Relaxed structures from a DFT study of these cases:
- interstitial O in Hf (P63/mmc)
- a neutral Hf vacancy in Hf (P63/mmc)
- O trapped at a vacancy in Hf (P63/mmc)
- O migration by the interstitial mechanism in Hf (P63/mmc)

They can include metastable forms, forms that only their symmetry keeps from distorting, and reference structures, such as a clean host or a free molecule. Many lattices were held, and may come from another functional. Learned potentials proposed many of the starting structures, and made any amorphous part.

A supercell (96 Hf and 1 O atoms), relaxed in r2SCAN:
97
Lattice="12.7731 0 0 -6.3866 11.0618 0 0 0 15.106" pbc="T T T"
Hf -0.008 1.849 1.244
Hf 3.193 1.843 1.24
Hf 6.391 1.848 1.243
Hf -3.195 7.368 1.244
Hf -4.79 10.141 1.24
Hf -1.6 10.142 1.236
Hf 9.577 1.846 1.259
Hf -1.599 4.611 1.259
Hf 1.598 4.612 1.252
Hf 4.785 4.612 1.254
Hf 7.979 4.611 1.259
Hf 0.001 7.376 1.253
Hf 3.191 7.376 1.256
Hf 6.382 7.378 1.254
Hf 1.596 10.139 1.253
Hf 4.788 10.138 1.252
O 3.193 0 2.518
Hf 1.6 0.92 3.799
Hf 4.79 0.921 3.795
Hf 7.985 0.924 3.785
Hf 11.178 0.923 3.784
Hf -0.001 3.686 3.784
Hf 3.195 3.694 3.793
Hf 6.391 3.684 3.782
Hf 9.582 3.686 3.781
Hf -1.598 6.45 3.785
Hf 1.6 6.451 3.777
Hf 4.794 6.45 3.778
Hf 7.988 6.451 3.782
Hf -3.193 9.219 3.795
Hf 0.008 9.214 3.791
Hf 3.196 9.216 3.777
Hf 6.382 9.214 3.792
Hf -0.008 1.849 6.295
Hf 6.391 1.848 6.295
Hf 9.577 1.847 6.298
Hf 3.191 1.854 6.286
Hf -1.601 4.609 6.298
Hf 1.593 4.613 6.299
Hf 4.789 4.613 6.298
Hf 7.982 4.61 6.295
Hf -3.195 7.369 6.295
Hf 0 7.373 6.298
Hf 3.192 7.375 6.291
Hf 6.383 7.374 6.298
Hf -4.801 10.137 6.286
Hf -1.592 10.138 6.284
Hf 1.598 10.141 6.298
Hf 4.785 10.141 6.298
Hf 1.599 0.921 8.818
Hf 4.79 0.92 8.816
Hf 7.986 0.92 8.816
Hf 11.178 0.922 8.814
Hf 0.001 3.687 8.815
Hf 3.195 3.685 8.819
Hf 6.389 3.688 8.815
Hf 9.58 3.687 8.813
Hf -1.593 6.451 8.816
Hf 1.6 6.453 8.815
Hf 4.79 6.453 8.814
Hf 7.984 6.451 8.815
Hf -3.192 9.219 8.816
Hf -0.001 9.219 8.817
Hf 3.194 9.216 8.815
Hf 6.39 9.218 8.819
Hf 0.001 1.843 11.325
Hf 3.191 1.843 11.326
Hf 6.383 1.844 11.323
Hf 9.578 1.847 11.327
Hf -1.6 4.609 11.327
Hf 1.593 4.611 11.326
Hf 4.788 4.611 11.327
Hf 7.982 4.61 11.328
Hf -3.196 7.378 11.323
Hf -0.001 7.376 11.328
Hf 3.192 7.375 11.329
Hf 6.384 7.375 11.327
Hf -4.791 10.142 11.326
Hf -1.599 10.142 11.323
Hf 1.595 10.141 11.328
Hf 4.786 10.143 11.326
Hf 7.988 0.921 13.844
Hf 11.175 0.921 13.844
Hf 0 3.689 13.844
Hf 3.195 3.693 13.847
Hf 6.389 3.688 13.844
Hf -1.594 6.449 13.844
Hf 7.984 6.45 13.844
Hf 1.601 6.453 13.845
Hf 4.791 6.452 13.847
Hf 0.008 9.214 13.847
Hf 3.195 9.215 13.845
Hf 6.382 9.214 13.847
Hf 1.592 0.924 13.858
Hf 4.801 0.925 13.855
Hf 9.581 3.687 13.852
Hf -3.191 9.208 13.855

A supercell (95 Hf and 1 O atoms), relaxed in r2SCAN:
96
Lattice="12.7731 0 0 -6.3866 11.0618 0 0 0 15.106" pbc="T T T"
Hf 6.391 1.845 1.268
Hf 3.179 1.886 1.256
Hf 9.619 1.865 1.275
Hf -1.597 4.563 1.274
Hf 1.644 4.607 1.274
Hf 4.785 4.603 1.26
Hf 7.984 4.608 1.279
Hf -3.193 7.37 1.268
Hf -0.005 7.364 1.267
Hf 3.188 7.377 1.261
Hf 6.389 7.381 1.26
Hf -4.834 10.131 1.256
Hf -1.614 10.15 1.26
Hf 1.603 10.149 1.267
Hf 4.815 10.099 1.275
Hf 1.583 0.929 3.737
Hf 4.779 0.923 3.771
Hf 7.985 0.926 3.774
Hf 11.174 0.914 3.758
Hf 0.005 3.693 3.758
Hf 3.188 3.689 3.794
Hf 6.382 3.692 3.781
Hf 9.602 3.674 3.768
Hf -1.6 6.449 3.774
Hf 1.597 6.454 3.78
Hf 4.79 6.452 3.769
Hf 7.976 6.454 3.781
Hf -3.2 9.226 3.771
Hf -0.008 9.222 3.765
Hf 3.192 9.217 3.781
Hf 6.382 9.222 3.794
Hf -0.001 1.844 6.214
Hf 3.177 1.837 6.287
Hf 6.378 1.846 6.293
Hf 9.587 1.838 6.296
Hf -1.589 4.606 6.296
Hf 1.58 4.61 6.301
Hf 4.785 4.614 6.293
Hf 7.986 4.607 6.292
Hf -3.2 7.38 6.293
Hf -0.005 7.385 6.293
Hf 3.19 7.376 6.295
Hf 6.38 7.376 6.293
Hf -1.597 10.14 6.288
Hf 1.585 10.139 6.293
Hf -4.793 10.157 6.287
Hf 4.781 10.154 6.302
Hf 1.58 0.931 8.804
Hf 4.789 0.916 8.809
Hf 7.988 0.923 8.806
Hf 11.192 0.931 8.822
Hf 0 3.669 8.821
Hf 3.197 3.69 8.808
Hf 6.383 3.686 8.805
Hf 9.577 3.689 8.808
Hf -1.595 6.448 8.806
Hf 1.592 6.454 8.813
Hf 4.788 6.454 8.809
Hf 7.982 6.456 8.806
Hf -3.189 9.222 8.809
Hf -0.002 9.22 8.808
Hf 3.191 9.222 8.813
Hf 6.386 9.214 8.808
Hf 3.193 1.838 11.32
Hf 6.381 1.848 11.331
Hf 9.586 1.829 11.347
Hf -1.581 4.611 11.348
Hf 1.586 4.605 11.338
Hf 4.783 4.615 11.327
Hf 7.968 4.618 11.32
Hf -3.2 7.377 11.33
Hf -0.003 7.387 11.329
Hf 3.192 7.375 11.334
Hf 6.377 7.377 11.327
Hf -4.785 10.143 11.32
Hf -1.594 10.139 11.34
Hf 1.584 10.137 11.329
Hf 4.788 10.152 11.338
Hf 0 1.844 11.403
Hf 1.618 0.909 13.839
Hf 7.983 0.915 13.836
Hf 3.195 3.681 13.832
Hf 6.391 3.697 13.839
Hf 9.567 3.694 13.799
Hf 1.596 6.445 13.846
Hf 7.976 6.443 13.839
Hf -1.591 6.455 13.836
Hf 4.791 6.452 13.85
Hf 3.2 9.223 13.846
Hf 6.392 9.219 13.832
Hf 4.791 0.924 13.855
Hf 11.209 0.932 13.907
Hf 0.007 3.654 13.907
Hf -3.195 9.216 13.855
Hf 0.004 9.216 13.86
O 11.119 2.798 15.044
